Relaxed structures: Ca2Mg2CuP3

One point defect at a time was put into Ca2Mg2CuP3: Ca-on-Mg antisite; Mg-on-Cu antisite. The perfect cell has 48 atoms. Its lattice was held, and the atoms relaxed.

A neutral Ca-on-Mg antisite in Ca2Mg2CuP3 (P63/mmc), 48-atom cell, relaxed in r2SCAN (VASP):
{"group": "P31m", "cell": {"a": 7.173, "c": 21.789}, "sites": [["Ca", "1a", 0, 0, 0.5434], ["Ca", "3c", 0, 0.666, 0.6636], ["Ca", "3c", 0, 0.6665, 0.8397], ["Ca", "3c", 0, 0.6667, 0.3366], ["Ca", "3c", 0, 0.667, 0.1606], ["Cu", "1a", 0, 0, 0.2489], ["Cu", "2b", "1/3", "2/3", 0.2485], ["Cu", "3c", 0, 0.3335, 0.7517], ["Mg", "1a", 0, 0, 0.9575], ["Mg", "2b", "1/3", "2/3", 0.5431], ["Mg", "2b", "1/3", "2/3", 0.9574], ["Mg", "3c", 0, 0.3334, 0.0429], ["Mg", "3c", 0, 0.3385, 0.4552], ["P", "1a", 0, 0, 0.0792], ["P", "1a", 0, 0, 0.4162], ["P", "1a", 0, 0, 0.7508], ["P", "2b", "1/3", "2/3", 0.0792], ["P", "2b", "1/3", "2/3", 0.4191], ["P", "2b", "1/3", "2/3", 0.752], ["P", "3c", 0, 0.3332, 0.9212], ["P", "3c", 0, 0.3337, 0.2486], ["P", "3c", 0, 0.3511, 0.5818]]}

A neutral Ca-on-Mg antisite in Ca2Mg2CuP3 (P63/mmc), 48-atom cell, relaxed in PBEsol (VASP):
{"group": "P31m", "cell": {"a": 7.138, "c": 21.526}, "sites": [["Ca", "1a", 0, 0, 0.5432], ["Ca", "3c", 0, 0.6664, 0.664], ["Ca", "3c", 0, 0.6666, 0.8393], ["Ca", "3c", 0, 0.6666, 0.3362], ["Ca", "3c", 0, 0.667, 0.161], ["Cu", "1a", 0, 0, 0.249], ["Cu", "2b", "1/3", "2/3", 0.2486], ["Cu", "3c", 0, 0.3336, 0.7518], ["Mg", "1a", 0, 0, 0.9572], ["Mg", "2b", "1/3", "2/3", 0.5433], ["Mg", "2b", "1/3", "2/3", 0.9571], ["Mg", "3c", 0, 0.3334, 0.0432], ["Mg", "3c", 0, 0.3384, 0.4549], ["P", "1a", 0, 0, 0.0808], ["P", "1a", 0, 0, 0.4149], ["P", "1a", 0, 0, 0.7509], ["P", "2b", "1/3", "2/3", 0.0808], ["P", "2b", "1/3", "2/3", 0.4172], ["P", "2b", "1/3", "2/3", 0.752], ["P", "3c", 0, 0.3332, 0.9195], ["P", "3c", 0, 0.3337, 0.2486], ["P", "3c", 0, 0.3493, 0.5833]]}

A neutral Mg-on-Cu antisite in Ca2Mg2CuP3 (P63/mmc), 48-atom cell, relaxed in r2SCAN (VASP):
{"group": "P-62m", "cell": {"a": 7.173, "c": 21.789}, "sites": [["Ca", "6i", 0, 0.6546, 0.093], ["Ca", "6i", 0, 0.6667, 0.4122], ["Cu", "2c", "1/3", "2/3", 0], ["Cu", "3g", 0, 0.3333, 0.5], ["Mg", "1a", 0, 0, 0], ["Mg", "2e", 0, 0, 0.2946], ["Mg", "4h", "1/3", "2/3", 0.2947], ["Mg", "6i", 0, 0.3308, 0.209], ["P", "1b", 0, 0, 0.5], ["P", "2d", "1/3", "2/3", 0.5], ["P", "2e", 0, 0, 0.1686], ["P", "3f", 0, 0.3446, 0], ["P", "4h", "1/3", "2/3", 0.173], ["P", "6i", 0, 0.3325, 0.3299]]}

A neutral Mg-on-Cu antisite in Ca2Mg2CuP3 (P63/mmc), 48-atom cell, relaxed in PBEsol (VASP):
{"group": "P-62m", "cell": {"a": 7.138, "c": 21.526}, "sites": [["Ca", "6i", 0, 0.6549, 0.0925], ["Ca", "6i", 0, 0.6667, 0.4126], ["Cu", "2c", "1/3", "2/3", 0], ["Cu", "3g", 0, 0.3333, 0.5], ["Mg", "1a", 0, 0, 0], ["Mg", "2e", 0, 0, 0.295], ["Mg", "4h", "1/3", "2/3", 0.2951], ["Mg", "6i", 0, 0.3306, 0.2087], ["P", "1b", 0, 0, 0.5], ["P", "2d", "1/3", "2/3", 0.5], ["P", "2e", 0, 0, 0.1666], ["P", "3f", 0, 0.3466, 0], ["P", "4h", "1/3", "2/3", 0.1715], ["P", "6i", 0, 0.3325, 0.3316]]}
